Relaxed structures from a DFT study of these cases:
- an O vacancy with added F near the interface of amorphous SiO2 on amorphous InGaZnO4 (model 2)
- an O vacancy near the interface of amorphous SiO2 on amorphous InGaZnO4 (model 2)

They can include metastable forms and reference structures, such as a clean host or a free molecule. Learned potentials proposed many of the starting structures, and made any amorphous part.

A periodic cell (FGa20In20O149Si35Zn20, charge +1), relaxed in r2SCAN:
245
Lattice="11 0 0 0 11 0 0 0 26.7144" pbc="T T T"
O 4.886 3.026 -0.002
In 8.407 5.819 0.138
In 0.049 8.946 0.068
O 3.442 9.045 0.056
O 7.104 1.392 0.187
Zn 9.096 1.121 0.268
O 7.321 3.929 0.502
Zn 10.677 3.569 0.683
O 6.743 6.964 0.789
O 9.816 10.48 0.983
O 6.759 9.534 1.064
Ga 2.57 10.522 1.073
Zn 2.675 7.543 1.215
O 9.748 7.716 1.259
Zn 6.071 0.356 1.42
O 3.982 6.267 1.722
O 9.554 2.376 1.84
Zn 2.319 2.542 1.781
O 1.467 9.147 1.773
O 4.246 10.984 1.812
O 1.001 4.078 2.066
O 9.073 5.28 2.122
O 1.631 0.817 2.157
In 8.536 9.165 2.269
Zn 10.708 6.482 2.384
Zn 10.584 0.685 2.468
In 7.885 3.396 2.588
In 5.737 6.656 2.634
O 3.571 3.337 2.925
O 1.488 6.818 2.923
O 6.556 1.851 3.205
In 2.847 5.239 3.202
O 7.499 7.6 3.494
Ga 4.52 10.212 3.488
O 8.922 10.776 3.528
O 6.74 5.014 3.649
Ga 1.615 8.557 3.633
O 3.507 8.71 3.736
In 0.049 3.579 3.846
O 6.326 10.156 3.794
Ga 8.489 5.927 3.875
Zn 4.794 2.354 4.006
Zn 1.905 0.788 4.288
O 0.158 1.6 4.262
Ga 7.334 0.619 4.444
O 9.115 4.024 4.421
O 4.437 6.234 4.44
O 10.082 6.673 4.43
O 3.84 0.602 4.5
O 0.89 9.975 4.605
O 1.547 4.614 5.085
Zn 6.875 8.648 5.141
Zn 10.058 0.066 5.157
Ga 5.716 5.11 5.348
Ga 3.7 7.69 5.482
O 8.604 1.333 5.626
O 4.56 3.599 5.579
O 1.773 7.748 5.555
O 5.016 8.989 5.984
Ga 2.763 3.586 6.143
In 0.241 6.309 6.148
O 6.639 6.706 6.135
O 8.3 9.56 6.111
O 6.159 0.955 6.218
O 2.35 1.771 6.295
In 9.014 3.222 6.437
O 7.02 4.198 6.429
In 4.287 0.056 6.522
Ga 1.071 9.451 6.463
O 10.97 10.948 6.925
O 3.967 6.646 7.048
O 9.534 5.284 7.13
Zn 7.843 0.365 7.291
Zn 6.13 2.661 7.288
Ga 7.718 5.771 7.343
O 2.67 9.864 7.263
Ga 0.876 1.457 7.427
O 10.876 2.997 7.419
Zn 5.555 7.724 7.511
O 10.852 8.296 7.452
Ga 9.033 8.818 7.593
O 2.805 4.09 7.899
O 8.03 2.238 8.138
O 1.053 6.069 8.2
Ga 2.956 5.926 8.377
O 8.184 7.381 8.368
O 4.407 0.602 8.589
Zn 10.982 4.48 8.682
O 8.355 10.108 8.795
Zn 3.319 2.485 8.881
O 5.388 3.042 9.021
O 1.644 1.417 9.105
O 7.174 5.222 9.089
O 5.399 8.722 9.07
Ga 0.647 7.8 9.239
In 3.517 9.697 9.177
O 2.558 7.732 9.555
Ga 8.585 2.683 9.819
O 4.146 5.734 9.827
Ga 8.696 6.159 9.833
Ga 5.632 4.626 9.937
O 0.493 9.562 10.041
Zn 9.824 10.557 10.019
O 9.942 1.491 10.193
O 9.48 4.367 10.156
O 10.311 7.057 10.248
In 7.016 8.938 10.315
In 5.247 1.315 10.441
Ga 0.675 1.983 10.54
O 3.67 2.626 10.863
O 1.031 3.801 10.851
O 7.335 2.148 11.105
Ga 3.685 7.077 11.134
O 3.486 10.591 11.062
O 7.868 7.113 11.198
O 6.089 10.613 11.339
O 8.724 9.733 11.532
Ga 2.728 3.905 11.677
In 1.558 10.117 11.747
O 5.878 4.737 11.773
Zn 10.572 4.666 11.921
O 5.29 7.856 11.878
O 0.905 1.102 12.125
O 2.964 5.684 12.245
In 9.648 7.941 12.257
O 2.696 8.269 12.283
In 7.653 0.406 12.429
Zn 6.899 3.379 12.674
In 6.676 6.41 12.788
In 4.395 9.646 12.76
O 10.762 6.292 12.864
Zn 1.45 7.044 13.159
O 0.288 9.068 13.309
O 6.203 1.813 13.499
O 2.601 3.418 13.459
O 8.067 4.718 13.533
O 10.339 3.444 13.623
O 2.431 10.495 13.813
O 8.959 0.729 13.892
In 0.969 2.098 13.924
O 8.156 7.582 13.857
O 5.571 10.462 14.229
In 3.468 5.098 14.262
O 5.273 6.244 14.441
Si 1.123 9.859 14.491
Si 9.166 4.086 14.572
Si 5.625 0.981 14.773
O 0.162 0.079 15.019
O 2.155 6.509 15.073
Si 9.521 10.992 15.177
O 4.187 1.573 15.254
Si 8.155 8.12 15.379
O 8.972 9.5 15.385
O 8.301 3.042 15.474
O 9.844 5.033 15.726
Si 5.289 7.267 15.734
O 4.002 8.248 15.661
O 1.665 2.455 15.784
O 6.591 8.18 15.824
O 1.41 8.921 15.771
O 6.61 1.137 16.072
Si 2.49 7.765 16.054
Si 3.2 2.446 16.158
O 3.874 4.034 16.183
O 9.2 0.799 16.539
Si 7.984 1.863 16.523
O 8.842 7.244 16.542
O 5.101 6.263 16.997
Si 9.395 5.829 17.057
Si 4.657 4.785 17.452
O 2.477 7.476 17.636
O 3.264 2.019 17.714
O 5.923 3.919 17.866
O 8.266 5.064 17.932
O 7.952 2.426 18.046
O 10.591 6.144 18.112
O 0.877 0.805 18.395
Si 7.394 3.853 18.537
O 3.678 4.872 18.712
Si 2.115 1.83 18.812
O 10.096 9.736 19.091
Si 2.497 7.922 19.184
O 1.439 3.212 19.299
F 7.627 8.877 19.429
O 2.805 9.494 19.392
Si 10.96 0.063 19.485
Si 10.818 6.516 19.67
O 1.066 7.521 19.813
O 2.919 1.102 20.021
O 3.615 7.122 20.02
Si 9.072 8.909 20.03
O 9.802 1.076 20.079
O 7.34 3.924 20.153
Si 3.81 5.533 20.192
O 9.564 7.406 20.283
O 0.075 5.145 20.503
Si 2.551 10.619 20.535
Si 1.269 4.048 20.68
O 0.918 10.632 20.746
O 5.261 5.357 20.825
O 2.639 4.831 21.055
Si 6.506 4.526 21.418
O 8.822 9.922 21.419
Si 9.222 0.735 21.517
O 0.976 2.946 21.821
O 3.424 10.36 21.84
O 7.678 0.906 21.967
O 5.882 3.32 22.291
O 7.434 5.509 22.281
O 5.964 9.838 22.367
Si 7.451 10.373 22.531
O 10.195 1.185 22.675
Si 4.566 10.535 22.951
Si 0.314 2.288 23.129
O 5.019 1.047 23.287
O 8.266 7.822 23.335
O 9.769 5.807 23.515
Si 5.384 2.593 23.627
Si 8.189 6.184 23.551
O 10.587 3.435 23.959
O 8.138 10.245 23.966
O 1.355 1.504 24.085
O 3.977 9.818 24.248
O 4.021 3.244 24.251
O 1.203 5.53 24.345
Si 10.692 4.953 24.503
Si 8.834 8.832 24.498
O 6.557 2.745 24.748
O 3.274 7.278 24.766
O 10.384 8.946 24.809
O 7.568 5.782 24.954
Si 4.015 8.618 25.337
Si 2.202 6.228 25.42
O 5.601 8.355 25.519
Si 1.23 1.361 25.711
Si 3.603 3.464 25.802
O 8.139 8.428 25.901
O 3.052 4.953 26.041
O 10.215 4.941 26.069
O 10.815 1.912 26.249
O 1.571 10.874 26.216
O 2.411 2.42 26.321
Si 6.489 2.826 26.378
O 1.358 7.035 26.539
Si 6.714 8.355 26.662

A periodic cell (FGa20In20O149Si35Zn20, charge -1), relaxed in r2SCAN:
245
Lattice="11 0 0 0 11 0 0 0 26.7144" pbc="T T T"
O 4.796 3.092 0.031
In 8.381 5.887 0.139
O 3.364 9.037 0.147
In 10.976 8.961 0.064
Zn 9.027 1.135 0.225
O 7.024 1.455 0.155
O 7.238 3.996 0.513
Zn 10.621 3.572 0.68
O 6.683 7.035 0.749
O 6.702 9.596 1.041
O 9.745 10.5 0.966
Ga 2.493 10.537 1.106
O 9.659 7.714 1.23
Zn 2.59 7.542 1.257
Zn 6.008 0.414 1.407
O 3.931 6.281 1.738
O 4.185 0.024 1.813
O 9.481 2.376 1.812
Zn 2.26 2.564 1.777
O 1.363 9.177 1.808
O 0.944 4.09 2.061
O 9.029 5.297 2.118
O 1.565 0.844 2.175
In 8.465 9.189 2.248
Zn 10.656 6.509 2.375
Zn 10.514 0.71 2.46
In 7.834 3.418 2.572
In 5.7 6.682 2.609
O 3.513 3.34 2.938
O 1.439 6.832 2.935
O 6.509 1.853 3.185
In 2.812 5.251 3.22
O 7.456 7.617 3.482
Ga 4.479 10.227 3.473
O 8.881 10.786 3.525
O 6.693 5.033 3.641
Ga 1.558 8.578 3.649
O 3.456 8.732 3.733
O 6.283 10.161 3.797
In 0.014 3.608 3.858
Ga 8.448 5.942 3.872
Zn 4.752 2.361 3.999
Zn 1.857 0.812 4.287
O 0.107 1.623 4.272
Ga 7.298 0.631 4.43
O 9.066 4.041 4.417
O 4.404 6.25 4.446
O 10.039 6.698 4.43
O 3.797 0.611 4.497
O 0.845 9.998 4.63
O 1.526 4.631 5.1
Zn 6.84 8.657 5.134
Zn 10.027 0.076 5.156
Ga 5.687 5.123 5.342
Ga 3.666 7.702 5.479
O 8.569 1.339 5.619
O 4.538 3.603 5.582
O 1.742 7.768 5.558
O 4.98 8.995 5.99
Ga 2.741 3.591 6.147
In 0.216 6.313 6.137
O 6.62 6.718 6.141
O 8.267 9.561 6.114
O 6.128 0.96 6.21
O 2.322 1.776 6.302
In 8.991 3.229 6.428
O 6.992 4.211 6.431
In 4.251 0.064 6.512
Ga 1.035 9.465 6.478
O 10.928 10.958 6.949
O 3.939 6.653 7.049
O 9.511 5.291 7.149
Zn 7.815 0.367 7.279
Zn 6.103 2.665 7.272
Ga 7.694 5.778 7.348
O 2.637 9.874 7.273
Ga 0.852 1.461 7.436
O 10.848 2.997 7.43
Zn 5.527 7.73 7.507
O 10.829 8.297 7.462
Ga 9.011 8.82 7.59
O 2.793 4.084 7.911
O 8.017 2.238 8.133
O 1.044 6.074 8.203
Ga 2.947 5.92 8.382
O 8.164 7.391 8.39
O 4.396 0.597 8.585
Zn 10.965 4.49 8.669
O 8.345 10.117 8.794
Zn 3.316 2.474 8.883
O 5.386 3.033 9.021
O 1.633 1.415 9.111
O 7.175 5.215 9.1
O 5.386 8.707 9.082
Ga 0.647 7.792 9.235
In 3.509 9.691 9.172
O 2.56 7.718 9.565
Ga 8.589 2.677 9.806
O 4.151 5.723 9.826
Ga 8.703 6.148 9.832
Ga 5.633 4.612 9.941
O 0.508 9.556 10.037
Zn 9.839 10.548 9.993
O 9.94 1.482 10.206
O 9.483 4.358 10.167
O 10.317 7.049 10.254
In 7.033 8.921 10.295
In 5.252 1.294 10.432
Ga 0.673 1.98 10.551
O 3.676 2.613 10.866
O 1.038 3.793 10.869
O 7.345 2.135 11.097
Ga 3.701 7.074 11.127
O 3.502 10.589 11.062
O 7.886 7.1 11.207
O 6.109 10.593 11.339
O 8.753 9.715 11.518
Ga 2.739 3.901 11.674
In 1.574 10.111 11.745
O 5.882 4.721 11.783
Zn 10.576 4.649 11.93
O 5.306 7.832 11.884
O 0.914 1.091 12.132
O 2.983 5.679 12.245
In 9.675 7.929 12.254
O 2.716 8.267 12.287
In 7.696 0.393 12.401
Zn 6.91 3.357 12.661
In 4.426 9.636 12.746
In 6.705 6.394 12.787
O 10.787 6.276 12.869
Zn 1.479 7.024 13.154
O 0.314 9.06 13.316
O 6.258 1.78 13.501
O 2.631 3.414 13.458
O 8.092 4.676 13.535
O 10.355 3.383 13.614
O 2.451 10.505 13.812
O 8.963 0.645 13.914
In 1.021 2.076 13.937
O 8.199 7.553 13.867
In 3.523 5.089 14.249
O 5.587 10.433 14.235
O 5.33 6.229 14.447
Si 1.155 9.851 14.492
Si 9.187 4.025 14.567
Si 5.663 0.951 14.767
O 0.193 0.064 15.035
O 2.205 6.496 15.063
O 4.227 1.57 15.216
Si 9.553 10.94 15.199
Si 8.214 8.069 15.398
O 9.062 9.43 15.43
O 8.322 2.993 15.481
O 4.055 8.242 15.627
O 9.892 4.964 15.706
Si 5.342 7.264 15.73
O 1.73 2.458 15.792
O 6.648 8.17 15.833
O 1.462 8.906 15.761
Si 2.548 7.754 16.036
O 6.628 1.098 16.081
Si 3.268 2.445 16.149
O 3.957 4.028 16.165
Si 8.004 1.817 16.538
O 8.867 7.147 16.544
O 9.219 0.755 16.551
O 5.144 6.27 16.996
Si 9.486 5.756 17.052
Si 4.725 4.782 17.443
O 2.565 7.463 17.612
O 3.384 2.018 17.697
O 6.015 3.954 17.858
O 8.414 4.981 17.99
O 10.751 6.07 18.017
O 7.965 2.373 18.057
O 1.025 0.787 18.346
Si 7.465 3.813 18.568
O 3.729 4.843 18.69
Si 2.246 1.789 18.807
O 10.357 9.647 18.889
Si 2.595 7.896 19.165
O 1.566 3.163 19.305
Si 0.076 0.016 19.406
F 7.874 9.005 19.382
O 2.934 9.457 19.376
Si 10.927 6.452 19.588
O 1.181 7.444 19.786
Si 9.34 8.908 19.949
O 9.907 0.968 20.032
O 3.08 1.056 19.993
O 3.716 7.093 19.99
O 9.663 7.332 20.114
O 7.372 3.867 20.181
Si 3.865 5.503 20.172
O 0.148 5.084 20.437
Si 2.659 10.586 20.516
Si 1.34 4.001 20.672
O 1.045 10.618 20.678
O 5.317 5.323 20.787
O 2.699 4.814 21.047
O 9.435 9.773 21.326
Si 6.521 4.477 21.43
Si 9.365 0.415 21.469
O 7.806 0.735 21.796
O 1.037 2.925 21.826
O 3.449 10.299 21.867
O 5.811 3.294 22.284
O 7.414 5.459 22.319
O 10.254 1.108 22.615
O 5.902 10.148 22.845
Si 0.3 2.24 23.087
Si 4.38 10.664 23.124
Si 7.174 0.119 23.18
O 8.236 7.822 23.325
O 4.535 1.258 23.389
O 9.735 5.785 23.503
Si 8.166 6.202 23.557
Si 5.21 2.713 23.656
O 10.571 3.41 23.904
O 8.351 10.356 23.98
O 1.346 1.507 24.09
O 3.945 3.533 24.292
O 1.155 5.529 24.373
Si 8.827 8.855 24.438
O 3.712 9.922 24.378
Si 10.648 4.917 24.484
O 6.415 2.846 24.756
O 3.18 7.316 24.824
O 10.375 8.831 24.809
O 7.542 5.813 24.965
Si 3.895 8.674 25.393
Si 2.099 6.266 25.467
O 5.496 8.463 25.513
Si 1.188 1.382 25.706
O 8.059 8.518 25.84
Si 3.513 3.567 25.852
O 10.151 4.907 26.045
O 10.764 1.922 26.231
O 2.921 5.022 26.174
O 1.522 10.903 26.242
O 2.352 2.462 26.319
Si 6.398 2.901 26.389
O 1.25 7.071 26.579
Si 6.652 8.429 26.619

A periodic cell (FGa20In20O149Si35Zn20, net moment 1 μB), relaxed in r2SCAN:
245
Lattice="11 0 0 0 11 0 0 0 26.7144" pbc="T T T"
O 4.779 3.094 0.059
In 8.386 5.847 0.132
In 10.947 8.958 0.06
Zn 9.022 1.153 0.243
O 6.999 1.444 0.166
O 3.367 9.034 0.152
O 7.245 3.97 0.54
Zn 10.634 3.57 0.687
O 6.679 6.96 0.746
O 6.654 9.504 1.021
O 9.715 10.506 0.967
Zn 5.866 0.261 1.079
Ga 2.46 10.526 1.102
Zn 2.582 7.537 1.248
O 9.644 7.737 1.258
O 3.931 6.287 1.746
O 4.158 0.038 1.796
O 9.489 2.386 1.832
Zn 2.266 2.56 1.778
O 1.345 9.171 1.81
O 0.952 4.097 2.069
O 9.043 5.306 2.129
O 1.557 0.841 2.182
In 8.438 9.218 2.247
Zn 10.661 6.537 2.374
Zn 10.512 0.71 2.471
In 7.85 3.436 2.603
In 5.703 6.688 2.613
O 1.443 6.839 2.947
O 3.472 3.333 2.991
In 2.812 5.261 3.224
O 6.542 1.977 3.332
O 7.451 7.642 3.478
Ga 4.508 10.263 3.464
O 8.895 10.802 3.531
Ga 1.574 8.591 3.649
O 6.713 5.069 3.66
O 3.472 8.767 3.73
O 6.306 10.192 3.793
In 0.022 3.607 3.854
Ga 8.457 5.972 3.873
Zn 4.768 2.398 4.028
Zn 1.872 0.825 4.29
O 0.12 1.634 4.29
Ga 7.312 0.668 4.433
O 9.098 4.065 4.436
O 4.41 6.269 4.443
O 10.041 6.726 4.441
O 3.813 0.63 4.498
O 0.861 10.009 4.632
O 1.512 4.646 5.111
Zn 6.85 8.688 5.132
Zn 10.035 0.077 5.166
Ga 5.695 5.146 5.353
Ga 3.678 7.723 5.474
O 8.588 1.342 5.643
O 4.532 3.645 5.604
O 1.752 7.776 5.557
O 4.996 9.01 5.986
In 0.216 6.33 6.144
O 6.631 6.731 6.142
O 8.287 9.567 6.113
O 6.14 0.967 6.238
Ga 2.736 3.615 6.158
O 2.336 1.796 6.306
In 9.002 3.238 6.437
O 7.004 4.222 6.429
In 4.265 0.076 6.515
Ga 1.05 9.476 6.477
O 3.948 6.667 7.04
O 10.947 10.966 6.95
O 9.524 5.303 7.142
Zn 7.828 0.376 7.292
Zn 6.122 2.678 7.277
Ga 7.708 5.788 7.345
O 2.656 9.879 7.268
Ga 0.861 1.473 7.435
O 10.862 3.012 7.431
Zn 5.54 7.74 7.502
O 10.838 8.309 7.456
Ga 9.019 8.828 7.595
O 2.784 4.105 7.921
O 8.027 2.253 8.14
O 1.047 6.086 8.193
Ga 2.954 5.946 8.379
O 8.175 7.395 8.385
O 4.399 0.606 8.589
Zn -0.001 4.489 8.69
O 8.35 10.121 8.796
Zn 3.32 2.489 8.882
O 5.386 3.048 9.015
O 1.644 1.423 9.106
O 7.186 5.22 9.091
O 5.397 8.719 9.072
Ga 0.649 7.803 9.233
In 3.52 9.699 9.172
O 2.562 7.728 9.55
Ga 8.597 2.68 9.816
O 4.168 5.746 9.813
Ga 8.711 6.152 9.83
Ga 5.643 4.626 9.934
O 0.502 9.563 10.036
Zn 9.828 10.554 10.015
O 9.952 1.487 10.197
O 9.492 4.362 10.163
O 10.32 7.056 10.244
In 7.026 8.918 10.308
In 5.264 1.312 10.428
Ga 0.685 1.979 10.55
O 1.045 3.799 10.847
O 3.683 2.618 10.863
O 7.345 2.131 11.094
Ga 3.712 7.072 11.131
O 3.497 10.582 11.059
O 7.888 7.099 11.2
O 6.1 10.604 11.318
O 8.737 9.712 11.522
Ga 2.74 3.899 11.675
In 1.572 10.109 11.742
O 5.895 4.727 11.769
Zn 10.581 4.642 11.934
O 5.318 7.847 11.873
O 0.927 1.095 12.128
O 3 5.673 12.24
In 9.674 7.928 12.258
O 2.718 8.258 12.273
In 7.659 0.378 12.429
Zn 6.919 3.362 12.657
In 6.711 6.393 12.789
In 4.411 9.633 12.755
O 10.797 6.278 12.852
Zn 1.487 7.019 13.159
O 0.317 9.058 13.3
O 6.242 1.797 13.492
O 2.618 3.414 13.452
O 8.102 4.681 13.515
O 10.357 3.387 13.602
O 2.46 10.486 13.802
O 8.977 0.647 13.889
In 1.012 2.074 13.942
O 8.204 7.549 13.86
O 5.621 10.443 14.198
In 3.518 5.077 14.259
O 5.325 6.223 14.43
Si 1.158 9.843 14.485
Si 9.188 4.029 14.559
Si 5.662 0.957 14.761
O 0.198 0.063 15.015
O 2.206 6.493 15.056
O 4.217 1.547 15.211
Si 9.555 10.941 15.183
Si 8.217 8.066 15.394
O 9.059 9.432 15.406
O 8.318 2.992 15.459
O 4.055 8.24 15.604
O 9.888 4.968 15.695
Si 5.34 7.257 15.718
O 1.731 2.453 15.788
O 6.646 8.162 15.815
O 1.458 8.896 15.751
Si 2.551 7.752 16.034
O 6.632 1.101 16.067
Si 3.269 2.431 16.151
O 3.964 4.011 16.155
O 9.223 0.76 16.53
Si 8.008 1.821 16.528
O 8.872 7.15 16.539
Si 9.488 5.755 17.049
O 5.134 6.26 16.977
Si 4.726 4.772 17.439
O 2.577 7.468 17.608
O 3.387 2.007 17.697
O 6.02 3.953 17.852
O 7.974 2.375 18.044
O 8.414 4.982 17.985
O 10.759 6.061 18.005
O 1.035 0.767 18.338
Si 7.469 3.811 18.566
O 3.725 4.83 18.679
Si 2.249 1.772 18.809
O 10.364 9.63 18.876
Si 2.604 7.886 19.167
O 1.563 3.142 19.306
F 7.88 8.992 19.366
O 2.948 9.444 19.39
Si 0.083 10.997 19.397
Si 10.932 6.439 19.58
O 1.189 7.427 19.779
Si 9.344 8.891 19.936
O 9.912 0.949 20.022
O 3.086 1.043 19.995
O 3.724 7.074 19.984
O 9.665 7.316 20.1
O 7.372 3.851 20.179
Si 3.862 5.484 20.166
O 0.145 5.069 20.427
Si 2.662 10.575 20.523
Si 1.335 3.987 20.668
O 1.047 10.604 20.673
O 5.311 5.292 20.783
O 2.694 4.798 21.041
O 9.444 9.75 21.317
Si 6.517 4.454 21.429
Si 9.369 0.391 21.455
O 7.817 0.71 21.784
O 1.029 2.922 21.832
O 3.434 10.303 21.888
O 5.812 3.274 22.297
O 7.404 5.439 22.321
O 10.26 1.079 22.609
O 5.898 10.151 22.844
Si 0.288 2.224 23.081
Si 4.382 10.661 23.132
Si 7.173 0.124 23.173
O 8.226 7.803 23.321
O 4.527 1.252 23.431
O 9.725 5.769 23.51
Si 8.155 6.184 23.554
Si 5.202 2.711 23.671
O 10.544 3.382 23.907
O 8.322 10.338 23.999
O 1.335 1.507 24.099
O 3.937 3.536 24.307
O 1.14 5.498 24.386
Si 8.812 8.84 24.428
O 3.726 9.915 24.396
Si 10.632 4.889 24.481
O 6.397 2.859 24.782
O 3.136 7.308 24.829
O 10.36 8.819 24.812
O 7.533 5.795 24.967
Si 3.877 8.651 25.39
Si 2.069 6.251 25.477
O 5.472 8.383 25.504
Si 1.175 1.377 25.709
O 8.052 8.47 25.836
Si 3.499 3.566 25.862
O 10.145 4.885 26.05
O 10.757 1.921 26.25
O 2.9 5.015 26.197
O 1.497 10.893 26.245
O 2.346 2.45 26.336
Si 6.378 2.905 26.407
O 1.224 7.057 26.596
Si 6.641 8.334 26.59

A periodic cell (FGa20In20O149Si35Zn20, charge -2, net moment 1 μB), relaxed in r2SCAN:
245
Lattice="11 0 0 0 11 0 0 0 26.7144" pbc="T T T"
O 4.781 3.087 0.025
O 7.007 1.452 0.141
In 8.379 5.892 0.146
O 3.35 9.033 0.137
In 10.968 8.962 0.059
Zn 9.009 1.128 0.226
O 7.223 3.998 0.511
Zn 10.608 3.563 0.685
O 6.68 7.046 0.742
O 6.705 9.611 1.035
O 9.739 10.497 0.96
Ga 2.487 10.538 1.103
O 9.649 7.706 1.212
Zn 2.577 7.541 1.257
Zn 6.024 0.431 1.455
O 3.926 6.285 1.731
O 4.182 0.018 1.802
O 9.454 2.366 1.791
Zn 2.244 2.565 1.795
O 1.353 9.177 1.799
O 0.928 4.08 2.06
O 9.019 5.295 2.114
O 1.555 0.841 2.166
In 8.463 9.185 2.252
Zn 10.643 6.509 2.381
Zn 10.501 0.718 2.462
In 7.827 3.42 2.577
In 5.692 6.693 2.608
O 3.532 3.351 2.904
O 1.433 6.832 2.923
O 6.5 1.84 3.163
In 2.815 5.254 3.223
O 7.452 7.62 3.477
Ga 4.468 10.225 3.467
O 8.872 10.79 3.52
O 6.681 5.035 3.636
Ga 1.548 8.577 3.648
O 3.447 8.731 3.721
O 6.274 10.163 3.787
In 0.019 3.626 3.886
Ga 8.438 5.943 3.876
Zn 4.742 2.363 3.991
Zn 1.845 0.811 4.292
O 0.097 1.628 4.258
Ga 7.286 0.63 4.436
O 9.051 4.044 4.412
O 4.4 6.256 4.446
O 10.032 6.703 4.421
O 3.789 0.615 4.486
O 0.834 10.002 4.625
O 1.547 4.639 5.097
Zn 6.834 8.657 5.134
Zn 10.02 0.08 5.155
Ga 5.684 5.126 5.343
Ga 3.659 7.704 5.479
O 1.737 7.774 5.549
O 8.565 1.346 5.615
O 4.538 3.599 5.573
O 4.973 8.999 5.982
Ga 2.745 3.59 6.15
In 0.212 6.315 6.138
O 6.618 6.724 6.142
O 8.262 9.565 6.108
O 6.125 0.961 6.199
O 2.315 1.774 6.295
In 8.986 3.236 6.43
O 6.983 4.216 6.438
In 4.243 0.069 6.508
Ga 1.029 9.467 6.477
O 10.922 10.962 6.947
O 3.934 6.656 7.051
O 9.502 5.297 7.16
Zn 7.812 0.373 7.279
Zn 6.097 2.666 7.276
O 2.631 9.875 7.269
Ga 0.849 1.464 7.438
O 10.848 3.002 7.427
Ga 7.684 5.784 7.358
Zn 5.52 7.738 7.508
O 10.826 8.297 7.461
Ga 9.01 8.822 7.585
O 2.799 4.08 7.913
O 8.015 2.242 8.132
O 1.048 6.077 8.211
Ga 2.949 5.915 8.387
O 8.158 7.402 8.402
O 4.391 0.602 8.581
Zn 10.961 4.496 8.667
O 8.351 10.126 8.788
Zn 3.321 2.471 8.888
O 5.391 3.03 9.031
O 1.63 1.418 9.112
O 7.174 5.22 9.113
O 5.384 8.717 9.084
Ga 0.653 7.793 9.237
In 3.501 9.697 9.171
O 2.568 7.718 9.576
Ga 8.59 2.685 9.805
O 4.151 5.717 9.833
Ga 8.708 6.152 9.837
Ga 5.634 4.608 9.952
O 0.531 9.561 10.032
Zn 9.86 10.547 9.975
O 9.935 1.483 10.211
O 9.485 4.362 10.175
O 10.322 7.055 10.262
In 7.048 8.923 10.281
In 5.247 1.282 10.44
Ga 0.67 1.984 10.553
O 3.672 2.614 10.873
O 1.036 3.795 10.881
O 7.353 2.144 11.104
Ga 3.701 7.082 11.125
O 3.514 10.604 11.066
O 7.894 7.102 11.218
O 6.127 10.585 11.356
O 8.781 9.719 11.511
Ga 2.741 3.909 11.673
O 5.874 4.72 11.801
In 1.584 10.117 11.752
Zn 10.576 4.653 11.934
O 5.308 7.823 11.889
O 0.903 1.091 12.134
O 2.974 5.692 12.245
In 9.683 7.931 12.258
O 2.724 8.282 12.3
In 7.739 0.406 12.374
Zn 6.902 3.353 12.668
In 4.454 9.641 12.731
In 6.709 6.395 12.791
O 10.789 6.275 12.885
Zn 1.48 7.035 13.152
O 0.32 9.06 13.336
O 6.278 1.763 13.508
O 2.638 3.425 13.463
O 10.353 3.366 13.624
O 8.086 4.664 13.562
O 2.441 10.537 13.826
In 1.039 2.074 13.936
O 8.204 7.554 13.883
O 8.937 0.617 13.953
In 3.537 5.105 14.237
O 5.561 10.422 14.268
O 5.342 6.244 14.465
Si 1.157 9.862 14.505
Si 9.189 4.008 14.577
Si 5.667 0.944 14.77
O 0.189 0.065 15.061
O 2.214 6.504 15.07
O 4.239 1.593 15.211
Si 9.553 10.922 15.228
Si 8.221 8.058 15.415
O 8.334 2.98 15.509
O 9.091 9.404 15.474
O 9.904 4.946 15.715
Si 5.352 7.277 15.746
O 4.063 8.252 15.656
O 1.738 2.467 15.799
O 1.475 8.918 15.777
O 6.658 8.182 15.856
Si 2.554 7.76 16.043
O 6.622 1.091 16.095
Si 3.279 2.46 16.144
O 3.966 4.042 16.171
O 9.21 0.733 16.582
Si 8 1.8 16.554
O 8.85 7.116 16.561
O 5.157 6.282 17.016
Si 9.497 5.736 17.058
Si 4.737 4.79 17.446
O 2.561 7.457 17.621
O 3.399 2.024 17.693
O 6.029 3.967 17.863
O 8.449 4.952 18.017
O 10.768 6.067 18.014
O 7.952 2.353 18.076
O 1.039 0.784 18.333
Si 7.472 3.801 18.58
O 3.74 4.841 18.695
Si 2.257 1.789 18.795
O 10.378 9.636 18.874
Si 2.598 7.893 19.169
O 1.573 3.159 19.299
Si 0.087 0.012 19.389
F 7.89 9.005 19.363
O 2.94 9.454 19.378
Si 10.936 6.446 19.585
O 1.187 7.439 19.798
Si 9.355 8.902 19.933
O 9.912 0.959 20.009
O 3.089 1.055 19.983
O 3.72 7.092 19.997
O 9.668 7.325 20.102
O 7.369 3.859 20.192
Si 3.871 5.502 20.176
O 0.153 5.077 20.434
Si 2.665 10.589 20.512
Si 1.346 3.994 20.669
O 1.051 10.623 20.668
O 5.32 5.326 20.797
O 2.702 4.809 21.047
O 9.456 9.764 21.309
Si 9.365 0.407 21.445
Si 6.52 4.472 21.441
O 7.808 0.715 21.753
O 1.043 2.916 21.818
O 3.448 10.309 21.865
O 5.8 3.289 22.286
O 7.414 5.453 22.326
O 10.246 1.111 22.592
O 5.9 10.158 22.833
Si 0.294 2.236 23.078
Si 4.383 10.665 23.125
Si 7.172 0.138 23.156
O 8.238 7.824 23.315
O 4.529 1.259 23.405
O 9.738 5.788 23.5
Si 8.169 6.207 23.56
Si 5.199 2.718 23.664
O 10.564 3.411 23.884
O 8.344 10.361 23.954
O 1.332 1.499 24.081
O 3.929 3.538 24.288
O 1.154 5.522 24.367
Si 8.821 8.868 24.425
O 3.708 9.914 24.368
Si 10.645 4.913 24.482
O 6.401 2.866 24.757
O 3.181 7.31 24.815
O 10.369 8.84 24.798
O 7.546 5.822 24.967
Si 3.89 8.671 25.39
Si 2.096 6.266 25.462
O 5.491 8.47 25.511
Si 1.175 1.38 25.702
O 8.049 8.537 25.824
Si 3.498 3.566 25.852
O 10.145 4.897 26.038
O 10.746 1.918 26.214
O 2.915 5.023 26.173
O 1.517 10.903 26.234
O 2.335 2.465 26.305
Si 6.385 2.902 26.39
O 1.243 7.075 26.564
Si 6.651 8.442 26.617
